Relaxed structures: MnMo on amorphous SiO2

The learned potential PET-MAD made the oxide and the electrode by melting and quenching. DFT then relaxed the atoms toward forces of 0.1 eV/Å.

A periodic stack of oxide and electrode (Mn44Mo44O68Si34), relaxed in r2SCAN:
190
Lattice="10.5 0 0 0 10.5 0 0 0 25.9885" pbc="T T T"
Si 5.52 1.219 0.141
Si 2.313 7.317 0.248
O 6.507 7.97 0.249
O 5.036 10.163 0.245
O 4.248 2.178 0.332
O 1.854 5.758 0.313
O 8.427 3.303 0.502
Si 5.038 8.582 0.627
O 8.944 9.031 0.579
Si 2.901 2.681 1.044
O 8.651 6.487 1.101
Si 7.879 7.942 1.113
O 6.695 1.446 1.228
O 1.934 8.183 1.559
Si 8.08 2.171 1.66
O 2.268 1.437 1.844
O 9.265 1.059 1.923
O 3.268 3.855 2.105
O 4.842 8.425 2.232
Si 9.016 5.824 2.516
O 10.066 4.535 2.716
O 7.437 8.179 2.653
O 0.213 9.392 3.017
Si 1.752 8.775 3.072
Si 9.959 0.33 3.222
O 7.794 2.771 3.154
Si 5.997 8.588 3.341
Si 2.156 1.175 3.438
O 7.67 5.462 3.36
O 5.289 3.142 3.626
Si 3.774 3.68 3.637
O 9.945 6.706 3.585
O 2.608 10.101 3.565
O 6.228 10.17 3.645
O 0.59 1.31 3.853
O 2.24 7.545 4.033
O 2.927 2.38 4.232
Si 10.481 5.248 4.175
Si 6.689 2.89 4.34
O 3.781 5.162 4.316
O 8.833 0.128 4.376
O 5.619 7.792 4.684
Si 7.263 0.093 4.807
O 1.404 5.181 4.818
Si 2.671 6.226 4.907
Si 7.882 5.357 4.988
O 6.769 1.559 5.267
O 9.407 4.788 5.331
O 6.923 4.113 5.424
O 7.778 6.798 5.632
O 7.233 9.375 5.877
Si 6.501 7.775 6.137
O 2.945 6.631 6.434
Mo 9.848 9.93 6.845
Mo 1.607 1.421 7.428
Mo 3.102 8.236 7.836
Mo 9.784 4.194 7.862
Mo 7.518 9.571 8.03
Mo 6.639 3.909 8.109
Mn 3.437 0.281 8.241
Mo 2.779 5.302 8.247
Mn 1.184 9.66 8.228
Mo 5.846 1.305 8.311
Mn 6.23 7.071 8.281
Mo 9.328 7.385 8.325
Mo 9.614 1.222 8.416
Mn 3.818 2.833 8.614
Mn 1.219 3.433 8.787
Mn 5.264 9.489 8.974
Mn 4.878 4.906 9.312
Mo 7.728 5.583 9.463
Mn 0.068 5.419 9.657
Mo 1.494 7.514 9.739
Mo 9.701 9.43 9.733
Mo 4.447 7.228 9.878
Mo 1.544 1.142 10.016
Mn 7.213 8.21 9.958
Mo 8.978 3.098 10.168
Mn 4.585 1.081 10.289
Mo 7.226 0.532 10.412
Mo 3.068 9.632 10.481
Mo 6.189 3.22 10.643
Mn 3.51 3.28 10.632
Mn 2.552 5.361 10.579
Mn 9.465 7.129 10.855
Mo 0.934 3.532 11.294
Mo 9.579 0.798 11.59
Mo 5.539 9.062 11.744
Mn 8.345 8.903 11.928
Mn 2.959 1.517 12.029
Mo 8.898 4.916 12.017
Mn 0.938 6.202 12.05
Mo 6.84 6.64 12.012
Mn 3.062 7.457 12.036
Mo 0.709 8.973 11.96
Mo 4.481 5.356 12.268
Mn 5.287 0.877 12.44
Mn 7.616 2.378 12.464
Mn 4.806 2.94 12.759
Mn 1.134 1.079 12.853
Mn 10.005 2.909 12.973
Mn 7.438 0.046 13.079
Mn 3.1 9.652 13.065
Mn 9.447 7.31 13.185
Mo 2.424 3.855 13.323
Mn 6.616 4.313 13.318
Mn 4.638 7.848 13.71
Mn 1.307 7.832 13.938
Mn 7.177 8.283 13.909
Mn 9.519 9.431 14.016
Mn 9.118 1.16 14.218
Mo 0.247 5.264 14.187
Mn 2.98 6.192 14.28
Mn 5.368 10.026 14.286
Mn 8.588 3.632 14.419
Mo 3.303 1.257 14.549
Mn 8.135 5.963 14.489
Mn 5.812 6.2 14.524
Mn 1.144 10.236 14.602
Mo 6.475 1.893 14.744
Mo 4.507 3.951 15.1
Mo 0.609 2.424 15.254
Mo 3.222 8.724 15.489
Mn 7.549 10.162 15.566
Mn 6.813 4.329 15.82
Mn 8.705 7.816 15.77
Mn 0.389 7.99 15.817
Mo 1.786 4.677 16.142
Mo 6.035 8.341 16.169
Mo 4.177 6.288 16.282
Mo 9.777 10.396 16.397
Mo 4.684 0.334 16.494
Mn 8.521 2.245 16.486
Mo 9.457 4.785 16.567
Mn 7.189 6.376 16.613
Mo 3.073 2.635 16.75
Mo 1.76 0.13 16.773
Mn 5.759 2.465 16.95
Mo 7.205 0.769 17.631
Mo 0.087 2.617 17.578
Mo 7.572 3.924 17.919
O 3.296 9.606 19.9
O 3.356 1.962 20.049
O 4.681 4.452 20.013
O 7.825 0.279 20.078
O 4.976 7.22 20.153
O 9.97 9.01 20.356
O 5.853 2.178 20.636
Si 4.5 8.727 20.598
Si 2.962 0.521 20.697
Si 4.439 2.99 20.721
O 5.608 9.933 20.663
O 1.357 0.489 20.875
Si 6.501 0.752 20.967
Si 4.941 5.778 20.959
Si 8.624 9.674 21.023
Si 0.392 9.846 21.459
O 7.559 8.675 21.742
O 6.272 5.354 21.868
O 3.681 5.818 21.997
O 9.546 0.008 22.128
O 4.006 8.458 22.129
O 3.743 0.505 22.156
O 3.932 3.278 22.251
O 7.123 0.937 22.457
O 1.164 8.928 22.535
Si 3.656 4.638 23.118
Si 4.138 9.731 23.117
Si 6.966 8.544 23.275
Si 6.353 5.535 23.525
O 6.317 7.135 23.611
O 5.705 9.583 23.615
Si 7.503 1.488 23.93
O 8.465 2.786 23.854
O 2.25 4.666 23.907
O 4.962 4.882 24.089
O 8.346 8.657 24.113
Si 1.46 9.141 24.115
O 2.962 9.782 24.247
O 7.619 5.044 24.438
O 6.085 1.704 24.683
O 0.211 9.951 24.77
O 8.325 0.537 24.946
O 1.496 7.753 24.907
Si 8.716 3.937 24.982
O 10.251 4.519 24.98
Si 9.144 9.673 25.087
Si 1.367 4.571 25.279
O 1.8 3.184 25.978
O 3.894 7.645 25.95

A periodic stack of oxide and electrode (Mn44Mo44O68Si34), relaxed in r2SCAN:
190
Lattice="10.5 0 0 0 10.5 0 0 0 26.8884" pbc="T T T"
O 1.431 6.052 0.018
O 3.578 0.061 0.085
O 2.638 3.672 0.491
O 5.16 8.564 1.001
O 10.046 7.815 1.082
Si 0.521 6.531 1.304
Si 6.551 7.794 1.259
Si 4.179 9.782 1.344
O 7.72 8.889 1.522
O 10.152 5.174 1.576
O 1.586 1.512 1.918
Si 2.456 2.919 1.93
O 9.9 10.374 1.95
Si 9.249 8.881 2.047
O 2.892 9.099 2.04
O 5.044 0.319 2.237
O 9.825 2.603 2.516
O 6.391 6.753 2.513
Si 0.131 1.167 2.61
O 3.913 2.666 2.566
O 1.388 7.011 2.602
Si 10.472 4.09 2.739
O 1.583 3.915 2.859
O 3.862 6.772 3.051
Si 2.684 7.863 3.067
Si 4.708 1.468 3.322
O 9.188 8.383 3.588
Si 5.311 6.775 3.782
O 6.078 2.046 3.981
O 10.008 4.833 4.062
O 0.253 0.801 4.198
O 3.664 0.76 4.349
O 5.47 8.217 4.505
O 2.637 8.65 4.505
O 7.54 4.269 4.739
O 5.342 5.719 4.986
Si 6.699 2.928 5.214
Si 8.903 5.034 5.182
Si 8.883 8.284 5.18
Si 3.185 9.999 5.242
O 8.866 6.644 5.5
Si 0.313 0.202 5.7
O 7.492 8.91 5.72
O 10.058 9.249 5.843
O 7.831 2.085 6.05
O 1.889 0.014 6.087
O 5.431 3.29 6.145
Si 5.912 8.465 6.086
O 4.528 9.722 6.191
O 9.543 4.079 6.407
O 10.192 1.324 6.766
Mo 5.335 5.481 6.988
Si 8.992 2.549 7.148
Mo 4.693 2.594 7.935
Mn 9.826 4.972 8.094
Mn 5.876 7.432 8.204
Mo 4.637 9.834 8.273
Mo 7.586 5.532 8.559
Mo 3.425 4.663 8.759
Mn 0.892 6.36 8.893
Mo 3.349 7.655 8.877
Mo 10.217 0.788 9.005
Mn 8.735 7.599 9.03
Mo 0.656 8.859 9.001
Mo 7.222 1.126 9.135
Mn 6.086 3.628 9.075
Mn 8.827 3.132 9.402
Mn 6.674 9.37 9.356
Mn 5.395 5.919 9.795
Mo 2.54 10.483 9.784
Mo 0.822 4.29 10.054
Mn 8.834 9.512 10.076
Mo 4.95 1.202 10.294
Mn 2.988 2.949 10.51
Mn 9.329 5.556 10.456
Mn 0.649 1.954 10.699
Mn 7.398 7.415 10.651
Mo 3.031 6.056 10.856
Mo 4.852 8.409 10.863
Mn 4.916 3.917 10.977
Mn 7.256 4.855 11.003
Mo 0.317 7.346 11.025
Mn 8.909 1.169 11.189
Mn 7.019 2.654 11.2
Mn 2.372 8.814 11.416
Mn 9.38 3.517 11.707
Mo 0.294 10.039 11.721
Mo 6.781 10.379 11.795
Mo 2.654 1.087 12.242
Mn 5.63 6.199 12.245
Mn 8.842 8.664 12.349
Mn 1.323 3.454 12.49
Mn 4.458 9.966 12.735
Mo 8.502 6.301 12.767
Mo 3.65 4.468 12.9
Mo 0.807 5.624 12.906
Mo 5.14 2.061 12.998
Mo 3.281 7.373 13.143
Mn 7.818 1.942 13.194
Mn 6.37 4.238 13.183
Mo 10.494 1.574 13.357
Mo 6.35 8.169 13.448
Mn 0.33 7.953 13.658
Mn 8.526 10.262 13.738
Mn 1.993 9.804 13.828
Mo 9.023 3.881 13.981
Mn 2.504 2.487 14.184
Mo 6.283 0.478 14.82
Mn 2.304 4.915 14.824
Mn 8.542 8.008 14.836
Mn 7.232 5.757 14.885
Mn 10.372 9.785 14.888
Mn 4.587 3.541 15.003
Mo 4.878 6.098 14.981
Mo 4.292 8.977 15.001
Mn 3.665 0.95 15.097
Mn 6.836 2.971 15.102
Mn 0.597 3.454 15.215
Mo 10.026 5.978 15.335
Mn 9.038 1.586 15.523
Mo 2.132 7.193 15.586
Mn 1.19 1.159 15.661
Mn 6.281 7.897 16.176
Mo 7.968 9.694 16.406
Mn 2.725 3.028 16.515
Mo 8.71 4.002 16.615
Mo 2.252 9.617 16.593
Mo 10.259 8.176 16.695
Mn 4.986 2.243 16.763
Mn 6.18 4.349 16.801
Mn 3.659 5.077 16.831
Mo 7.884 6.605 17.076
Mo 1.092 5.05 17.209
Mo 5.159 10.467 17.215
Mo 7.638 1.698 17.308
Mo 10.316 0.144 17.442
Mo 4.005 7.789 17.359
Mo 0.233 2.652 17.603
Mo 2.781 1.145 17.835
Mo 5.55 5.954 18.157
O 0.389 4.338 19.052
Si 0.679 1.391 19.885
O 2.439 1.518 20.039
O 8.548 4.071 20.351
O 5.958 5.388 20.373
Si 10.201 4.027 20.474
O 4.967 0.701 20.578
O 0.266 10.446 20.559
Si 3.774 1.82 20.927
O 4.254 3.364 20.916
O 0.196 2.561 20.961
O 10.459 7.765 20.955
Si 7.466 4.993 21.103
Si 5.14 4.518 21.618
O 0.089 5.163 21.591
O 8.251 6.32 21.592
Si 0.122 9.258 21.622
Si 9.857 6.572 21.895
Si 4.805 0.072 22.103
O 6.618 4.134 22.234
O 4.081 9.127 22.194
O 3.671 1.251 22.47
O 9.259 9.394 22.534
O 1.439 9.253 22.568
O 4.258 5.291 22.706
O 6.139 0.109 23.003
Si 2.841 8.84 23.232
O 10.008 7.108 23.44
O 2.843 7.274 23.62
Si 9.123 8.434 23.863
O 10.307 1.509 24.037
Si 3.879 6.117 24.074
O 7.69 7.774 24.205
O 3.121 9.723 24.547
Si 6.258 0.245 24.632
O 5.235 6.809 24.638
O 7.737 0.845 24.983
O 9.578 9.478 25.04
Si 9.357 0.611 25.085
O 4.958 1.125 25.076
O 3.15 5.14 25.152
Si 6.435 7.726 25.232
O 2.256 1.571 25.3
Si 0.729 2.108 25.3
O 6.026 9.299 25.332
Si 3.473 0.52 25.448
O 0.872 3.725 25.5
Si 2.016 4.667 26.238
O 10.175 1.326 26.349
O 6.849 7.122 26.683

A periodic stack of oxide and electrode (Mn44Mo44O68Si34), relaxed in r2SCAN:
190
Lattice="10.5 0 0 0 10.5 0 0 0 26.7915" pbc="T T T"
Si 2.701 4.601 0.17
Si 1.347 8.776 0.338
O 0.512 1.348 0.411
Si 0.026 5.932 0.636
O 1.179 4.784 0.73
O 0.728 7.371 0.781
O 5.818 7.731 1.1
O 3.615 3.773 1.249
Si 3.849 2.152 1.359
O 1.414 9.724 1.648
Si 1.148 0.811 1.819
O 9.375 5.839 1.764
O 2.556 1.532 2.119
O 5.206 1.711 2.151
O 6.691 9.973 2.408
Si 6.296 8.374 2.508
O 7.566 7.468 2.98
O 0.132 1.061 3.062
Si 6.136 0.826 3.175
Si 8.755 6.385 3.153
O 5.026 8.297 3.536
O 7.239 1.714 3.987
O 8.271 5.056 3.971
O 9.943 7.05 4.026
O 5.301 0.246 4.431
O 10.195 3.215 4.507
Si 10.411 1.603 4.563
O 3.286 2.194 4.774
Si 4.628 9.303 4.755
O 3.06 9.827 4.788
O 4.047 4.805 4.865
Si 9.068 4.232 5.11
O 1.655 6.079 5.053
Si 0.189 6.669 5.412
Si 2.76 0.8 5.451
O 9.186 1.035 5.506
O 1.137 1.061 5.494
Si 7.595 1.668 5.662
Si 3.93 3.379 5.691
Si 2.982 5.604 5.835
O 8.032 3.319 5.986
O 9.834 5.355 6.049
O 5.251 8.723 6.107
O 0.204 7.943 6.357
O 5.191 2.858 6.474
O 2.721 4.136 6.685
O 3.509 6.727 6.81
O 3.399 0.763 6.943
Mo 5.721 1.057 7.431
Si 5.978 8.957 7.616
Mo 10.227 0.828 7.709
Mo 0.07 8.972 8.008
Mo 7.605 3.215 8.323
Mo 8.22 7.514 8.348
Mo 2.105 0.417 8.485
Mo 8.039 10.328 8.506
Mo 9.933 4.691 8.562
Mo 2.131 4.404 8.766
Mo 3.639 7.039 8.763
Mn 6.259 1.653 9.445
Mn 1.171 2.459 9.515
Mo 3.958 2.454 9.563
Mo 0.328 6.935 9.704
Mn 6.024 4.225 9.76
Mo 6.208 7.61 9.81
Mo 4.751 9.841 9.796
Mo 2.255 8.793 9.942
Mn 3.99 5.241 10.04
Mo 9.194 2.341 10.089
Mo 8.286 5.474 10.256
Mn 8.951 8.296 10.295
Mo 10.357 0.007 10.621
Mn 0.267 4.559 10.735
Mo 7.411 0.025 10.965
Mo 2.474 0.829 11.157
Mn 2.024 6.246 11.17
Mn 2.408 3.736 11.383
Mn 4.133 7.505 11.395
Mo 7.022 2.977 11.549
Mn 5.913 5.675 11.463
Mn 4.499 3.256 11.706
Mn 4.984 0.966 11.793
Mn 0.607 2.448 11.905
Mn 7.455 7.601 12.122
Mn 1.034 8.756 12.084
Mn 5.913 9.111 12.244
Mn 3.533 9.409 12.265
Mn 9.35 3.87 12.38
Mn 3.792 5.483 12.42
Mo 10.079 6.684 12.432
Mn 9.042 1.431 12.642
Mn 7.751 5.408 12.821
Mo 9.041 9.361 12.857
Mn 0.586 0.421 13.194
Mn 7.02 0.662 13.317
Mn 5.865 4.363 13.443
Mo 2.642 1.951 13.491
Mo 1.204 4.647 13.489
Mo 2.321 7.161 13.709
Mn 5.318 2.202 13.761
Mo 5.459 6.948 13.857
Mn 7.758 2.922 14.124
Mn 2.395 9.534 14.227
Mo 4.675 10.356 14.31
Mn 10.369 2.664 14.367
Mn 8.432 7.149 14.378
Mo 3.744 4.368 14.504
Mn 9.313 4.868 14.511
Mn 0.106 8.794 14.604
Mo 6.968 9.089 14.723
Mn 7.079 5.285 15.072
Mo 9.14 0.567 15.221
Mn 0.187 6.668 15.225
Mn 4.239 8.118 15.468
Mo 1.359 0.719 15.677
Mn 3.854 1.955 15.743
Mn 1.852 3.208 15.812
Mn 5.795 3.512 15.797
Mo 6.523 1.261 15.881
Mn 8.452 3.301 16.21
Mo 2.415 5.793 16.224
Mn 0.173 4.406 16.333
Mn 1.861 8.383 16.263
Mn 9.146 8.378 16.415
Mn 4.981 5.819 16.5
Mn 8.772 5.809 16.661
Mo 6.84 7.289 16.671
Mn 5.671 9.498 16.914
Mo 3.558 10.449 16.892
Mo 10.13 2.15 17.203
Mo 3.719 3.713 17.403
Mo 0.373 9.563 17.441
Mo 8.044 10.109 17.405
Mo 6.674 4.505 17.628
Mo 0.311 6.726 17.566
Mo 3.991 7.583 17.621
Mo 5.363 1.956 18.007
Si 9.296 0.34 19.583
O 10.122 1.876 19.708
O 6.139 1.732 19.781
O 0.014 9.673 20.014
O 0.314 6.941 20.295
O 0.822 4.167 20.584
O 8.248 0.455 20.851
Si 6.655 0.813 20.971
Si 10.49 2.793 21.014
O 5.774 9.927 21.027
Si 0.107 8.421 21.073
Si 0.837 5.666 21.244
O 2.312 6.109 21.777
O 9.21 3.359 21.882
O 9.212 8.405 21.873
O 0.812 1.854 22.083
O 4.059 8.127 22.088
O 1.397 8.515 22.081
Si 5.351 9.075 22.336
O 6.452 1.557 22.414
O 10.302 5.641 22.497
Si 2.627 7.524 22.549
O 6.654 8.171 22.73
Si 8.21 8.438 23.133
Si 9.612 4.318 23.151
O 4.979 10.175 23.493
Si 0.807 2.026 23.711
Si 5.664 1.146 23.755
O 8.279 9.86 23.904
O 0.29 3.548 23.974
O 8.386 4.75 24.111
O 4.642 2.321 24.177
O 2.653 7.263 24.155
O 8.701 7.327 24.178
O 2.229 1.613 24.339
O 10.298 1.09 24.543
O 6.607 0.981 25.058
Si 8.477 6.045 25.108
Si 3.398 2.316 25.199
Si 7.645 10.292 25.341
O 4.97 7.549 25.363
O 2.807 3.768 25.575
Si 3.395 7.345 25.601
Si 10.272 0.48 26.033
O 9.793 5.808 26.001
O 7.178 6.314 26.043
O 7.023 8.981 26.011
O 0.414 9.495 26.021
Si 6.251 7.623 26.339
O 8.714 0.362 26.402
O 2.799 8.581 26.456
O 3.824 1.594 26.604
O 3.248 6.054 26.56

A periodic stack of oxide and electrode (Mn44Mo44O68Si34), relaxed in r2SCAN:
190
Lattice="10.5 0 0 0 10.5 0 0 0 26.4259" pbc="T T T"
O 6.224 4.857 0.129
O 3.544 8.648 0.057
Si 7.492 3.856 0.18
Si 4.737 5.288 0.607
O 8.802 4.544 0.824
O 8.649 9.407 0.793
O 2.768 2.044 0.892
O 0.191 2.637 0.852
O 7.187 2.524 1.051
O 0.819 5.123 1.356
O 4.741 6.694 1.414
Si 10.147 4.017 1.548
Si 3.654 7.895 1.509
O 4.196 4.138 1.583
O 10.109 7.434 1.706
O 2.223 7.278 1.883
Si 3.716 2.674 2.044
Si 9.36 8.802 2.114
O 5.015 1.72 2.226
Si 0.853 6.524 2.178
Si 6.554 2.145 2.491
O 4.062 8.957 2.631
O 10.467 9.799 2.749
O 7.386 0.956 3.246
O 9.836 3.953 3.153
O 8.176 8.536 3.163
O 2.933 2.85 3.423
O 6.58 3.444 3.494
O 0.671 6.144 3.751
O 0.924 1.355 4.054
Si 4.435 8.976 4.206
Si 0.283 10.393 4.237
O 7.461 6.178 4.306
Si 7.395 7.795 4.341
Si 0.029 4.789 4.391
O 5.89 8.319 4.383
O 4.458 0.042 4.644
Si 1.942 2.473 4.641
Si 7.973 0.831 4.787
O 9.332 0.037 4.949
O 1.14 3.833 5.035
Si 6.757 3.231 5.097
O 3.393 8.186 5.137
O 1.193 9.431 5.12
O 8.113 2.356 5.319
O 5.477 2.356 5.598
O 9.544 5.25 5.635
O 6.83 0.133 5.729
Si 5.301 0.762 5.807
O 8.211 7.848 5.776
O 2.719 1.977 5.936
Si 7.993 5.925 5.893
O 6.938 4.531 6.015
Si 2.18 8.632 6.21
O 4.787 0.332 7.294
Mo 2.497 1.47 7.81
Mo 3.385 5.276 7.902
Mo 10.04 5.697 7.891
Mo 8.002 8.018 7.868
Mo 6.957 4.907 8.175
Mo 1.522 7.33 8.227
Mn 3.219 9.801 8.223
Mo 6.405 9.739 8.369
Mo 0.845 9.976 8.562
Mo 5.649 6.882 8.693
Mn 1.387 4.704 9.038
Mo 7.674 2.456 9.329
Mo 4.777 1.323 9.422
Mo 8.883 10.396 9.357
Mo 0.38 1.952 9.52
Mn 2.761 3.028 9.482
Mn 9.538 4.063 9.573
Mo 4.971 4.167 9.753
Mn 3.359 6.483 9.753
Mo 8.262 6.244 9.94
Mo 10.01 8.06 9.924
Mn 2.088 8.509 10.289
Mo 4.52 8.992 10.284
Mn 2.644 0.517 10.437
Mn 7.182 8.357 10.435
Mn 6.859 0.214 10.642
Mn 0.751 6.12 10.61
Mn 7.185 4.273 10.953
Mn 5.462 6.562 11.11
Mn 2.826 4.861 11.313
Mn 0.479 10.295 11.258
Mo 8.899 1.98 11.422
Mn 1.001 3.51 11.362
Mn 6.097 2.395 11.453
Mn 3.502 2.495 11.546
Mn 4.8 0.557 11.948
Mo 9.391 4.848 11.982
Mo 8.727 9.393 12.055
Mn 3.266 7.079 12.161
Mn 5.939 8.939 12.249
Mn 0.885 8.015 12.264
Mn 1.215 1.485 12.355
Mo 5.01 4.6 12.476
Mo 3.056 9.504 12.571
Mo 7.289 6.44 12.747
Mn 1.087 5.562 12.838
Mn 6.976 0.797 13.056
Mn 9.58 7.272 13.265
Mn 2.528 3.493 13.416
Mn 4.974 2.364 13.6
Mn 10.488 3.276 13.6
Mo 7.622 3.458 13.571
Mn 3.004 1.174 13.706
Mo 9.388 0.793 13.807
Mn 3.161 5.704 13.993
Mn 7.449 8.84 13.991
Mo 5.171 7.401 14.107
Mo 0.876 9.619 14.095
Mn 9.511 5.201 14.526
Mo 5.185 10.333 14.528
Mn 0.942 6.945 14.726
Mn 2.937 8.144 14.677
Mn 1.123 1.877 14.919
Mo 5.597 4.883 14.926
Mn 1.333 4.612 15.125
Mn 7.838 6.548 15.206
Mn 6.308 2.34 15.42
Mn 8.965 2.56 15.45
Mn 7.638 0.298 15.472
Mo 9.3 8.638 15.484
Mo 3.329 2.989 15.901
Mo 2.684 0.112 15.978
Mn 6.514 8.679 16.166
Mo 3.234 5.844 16.285
Mo 7.86 4.469 16.55
Mo 10.32 0.488 16.671
Mo 0.22 3.51 16.739
Mo 10.222 6.3 16.742
Mo 4.117 8.55 16.694
Mo 1.369 8.448 16.795
Mo 5.476 0.765 16.897
Mo 5.796 6.434 16.997
Mn 7.908 1.407 17.278
Mo 5.306 3.633 17.26
Mn 8.024 7.084 17.37
Mn 8.06 9.667 17.531
Mo 1.88 1.742 17.686
Mo 9.943 8.835 18.338
O 4.896 3.992 19.401
O 2.471 2.255 20.162
O 7.428 3.12 20.382
Si 3.64 3.474 20.4
O 10.253 3.3 20.49
Si 6.039 3.927 20.668
O 2.395 4.516 20.716
O 10.32 9.054 20.743
O 9.072 1.024 20.95
Si 1.32 3.264 20.947
Si 8.844 2.633 21.067
O 6.362 5.416 21.207
O 8.566 6.894 21.263
O 4.812 3.224 21.558
Si 9.6 7.977 21.841
Si 9.802 10.349 21.753
Si 7.306 6.334 22.152
O 1.285 2.931 22.537
O 8.616 2.955 22.626
O 8.857 9.274 22.556
O 0.396 0.407 22.816
O 6.604 7.641 22.792
O 0.096 7.272 22.9
O 7.866 5.406 23.345
O 2.299 5.067 23.5
Si 1.219 3.916 23.824
Si 8.64 4.063 23.803
O 10.194 4.425 24.027
O 3.27 7.386 24.095
Si 6.261 8.484 24.134
O 4.881 9.406 24.052
Si 0.538 0.043 24.422
Si 0.355 7.648 24.483
O 1.158 9.059 24.504
Si 2.655 6.045 24.726
O 7.343 9.397 24.85
Si 4.185 8.303 25.049
O 9.565 0.073 25.066
O 7.901 3.447 25.086
O 5.609 7.47 25.247
O 9.433 7.892 25.203
O 1.713 3.396 25.257
O 1.197 6.537 25.291
O 1.411 0.96 25.39
Si 8.736 9.307 25.622
O 3.663 5.429 25.812
Si 1.495 2.248 26.369

A periodic stack of oxide and electrode (Mn44Mo44O68Si34), relaxed in r2SCAN:
190
Lattice="10.5 0 0 0 10.5 0 0 0 26.9356" pbc="T T T"
Si 0.617 0.1 0.046
O 5.562 4.12 0.017
Si 0.67 5.652 0.315
O 1.309 1.494 0.589
Si 0.319 2.785 0.786
O 7.238 9.547 0.794
O 4.873 7.557 0.949
O 0.894 9.447 1.148
O 0.754 4.28 1.191
O 0.456 6.861 1.365
Si 5.573 4.695 1.515
O 6.882 5.731 1.624
O 9.735 2.349 1.925
O 4.135 5.348 1.915
Si 1.132 8.134 2.087
Si 4.1 6.956 2.241
O 2.664 7.686 2.337
Si 7.553 9.587 2.383
O 9.084 10.09 2.591
O 6.176 3.8 2.774
O 6.535 0.19 3.048
Si 7.333 4.982 3.025
O 8.835 4.449 3.142
O 7.331 8.224 3.236
Si 9.562 3.046 3.379
O 0.448 8.537 3.515
O 4.884 7.197 3.618
Si 10.181 9.947 3.786
O 0.819 0.63 3.884
O 0.529 3.225 4.058
O 7.108 5.946 4.263
Si 6.343 7.419 4.327
O 8.716 2.141 4.437
Si 5.94 0.168 4.531
O 4.49 0.814 4.672
Si 1.036 1.92 4.88
O 5.775 9.092 5.019
O 9.338 10.13 5.172
O 2.496 2.18 5.42
O 6.93 0.815 5.662
Si 8.995 1.146 5.717
Si 3.789 1.427 6.007
O 6.292 7.159 6.073
O 0.06 1.685 6.189
O 4.759 2.493 6.714
Si 5.877 8.667 6.729
O 7.5 9.255 7.008
O 3.369 0.229 7.062
O 8.452 1.258 7.275
Si 6.942 0.374 7.401
Mo 7.376 6.326 7.872
Mn 4.838 9.87 8.343
Mn 0.613 1.782 8.539
Mo 5.057 2.457 8.631
Mo 2.138 0.2 8.688
Mo 4.92 6.983 8.724
Mo 8.132 2.54 9.04
Mo 9.684 5.348 9.048
Mn 6.713 4.58 9.088
Mo 7.291 8.755 9.058
Mn 6.647 0.463 9.738
Mo 0.63 7.989 9.744
Mo 1.946 5.603 9.788
Mo 3.109 8.441 9.809
Mo 9.587 10.017 9.759
Mo 2.631 2.871 9.862
Mn 4.506 4.494 10.029
Mn 0.061 3.403 10.075
Mn 4.029 0.951 10.234
Mn 9.005 7.282 10.187
Mo 6.626 6.705 10.549
Mn 6.394 2.671 10.64
Mn 0.461 1.14 10.809
Mo 5.241 9.078 11.007
Mo 8.334 4.423 11.127
Mn 4.091 6.533 11.065
Mo 8.676 1.426 11.417
Mo 2.081 10.04 11.59
Mn 10.361 5.674 11.653
Mn 7.539 9.22 11.691
Mn 5.954 4.791 11.781
Mn 2.172 4.689 11.94
Mn 6.26 0.846 12.05
Mo 1.592 7.175 12.183
Mo 9.852 9.121 12.245
Mo 4.491 2.91 12.3
Mn 10.338 3.347 12.326
Mo 2.026 2.346 12.387
Mn 8.534 6.987 12.376
Mn 4.247 0.429 12.507
Mn 7.126 2.954 13.02
Mn 3.915 5.534 13.003
Mo 6.102 6.941 13.147
Mo 3.635 8.244 13.098
Mo 0.28 0.682 13.565
Mo 7.947 0.466 13.83
Mo 8.429 5.091 13.821
Mn 10.257 7.056 13.939
Mn 9.23 2.666 14.02
Mn 0.574 4.681 14.064
Mn 1.409 8.925 14.087
Mo 5.653 9.489 14.108
Mn 5.886 4.434 14.199
Mo 2.973 0.606 14.359
Mn 7.824 8.02 14.478
Mo 3.331 3.757 14.641
Mo 5.452 1.773 14.753
Mn 1.022 2.43 15.019
Mo 2.073 6.355 15.034
Mo 9.641 9.328 15.223
Mo 4.746 6.494 15.33
Mn 7.449 2.917 15.54
Mn 3.347 8.735 15.479
Mn 9.607 1.379 15.925
Mn 7.241 5.762 16.014
Mn 9.508 6.497 15.952
Mn 0.867 8.032 16.295
Mo 7.22 10.483 16.337
Mn 5.387 4.041 16.4
Mo 9.496 4.047 16.367
Mo 1.453 10.485 16.407
Mn 1.53 4.126 16.509
Mn 6.016 8.242 16.553
Mn 4.452 10.398 16.574
Mo 3.367 2.199 16.683
Mn 8.217 8.038 17.002
Mn 5.958 1.889 17.133
Mo 3.557 5.148 17.312
Mo 3.349 7.893 17.541
Mn 9.616 9.968 17.489
Mn 8.367 1.729 17.608
Mo 0.791 5.894 17.689
Mo 0.681 2.274 17.809
Mn 7.194 3.988 17.773
Mo 5.967 6.17 17.94
Mn 5.276 9.403 18.164
Mo 2.602 0.182 18.549
Mo 1.082 8.576 18.559
Si 9.275 3.423 18.879
O 6.847 5.021 19.436
O 1.665 1.724 19.642
O 1.069 6.685 19.657
O 9.033 3.955 20.437
Si 7.66 4.742 20.831
Si 1.381 1.404 21.207
Si 1.549 6.466 21.191
O 10.369 0.734 21.357
O 2.536 5.172 21.403
O 2.383 0.102 21.45
O 8.086 6.154 21.487
O 9.384 8.411 21.509
O 2.263 7.888 21.633
O 6.767 3.871 21.865
O 0.229 6.213 22.091
Si 9.767 9.892 22.12
O 1.774 2.702 22.154
Si 9.281 6.93 22.245
Si 2.088 9.308 22.401
O 4.287 3.332 22.52
Si 2.784 3.983 22.517
O 8.338 10.305 22.73
Si 5.851 3.128 22.971
O 0.572 9.47 23.005
O 6.373 1.569 23.156
O 3.026 9.45 23.703
Si 7.629 0.757 23.814
O 8.947 6.854 23.828
O 2.569 4.8 23.944
O 8.813 1.776 24.289
O 6.022 3.777 24.43
O 1.847 7.396 24.689
Si 2.669 6.007 25.045
Si 2.328 8.928 25.077
O 7.302 10.373 25.145
O 4.202 6.463 25.388
Si 8.747 6.523 25.408
O 1.228 9.986 25.608
O 7.571 5.42 25.652
O 5.987 8.308 25.685
Si 6.75 4.029 25.843
Si 9.005 1.969 25.883
O 8.496 8.003 26.046
O 10.041 5.862 26.114
O 10.182 3.007 26.237
O 3.443 8.838 26.227
Si 7.304 9.096 26.175
O 7.631 2.733 26.336
Si 4.638 7.747 26.308
O 2.08 5.563 26.472
O 9.562 0.567 26.598
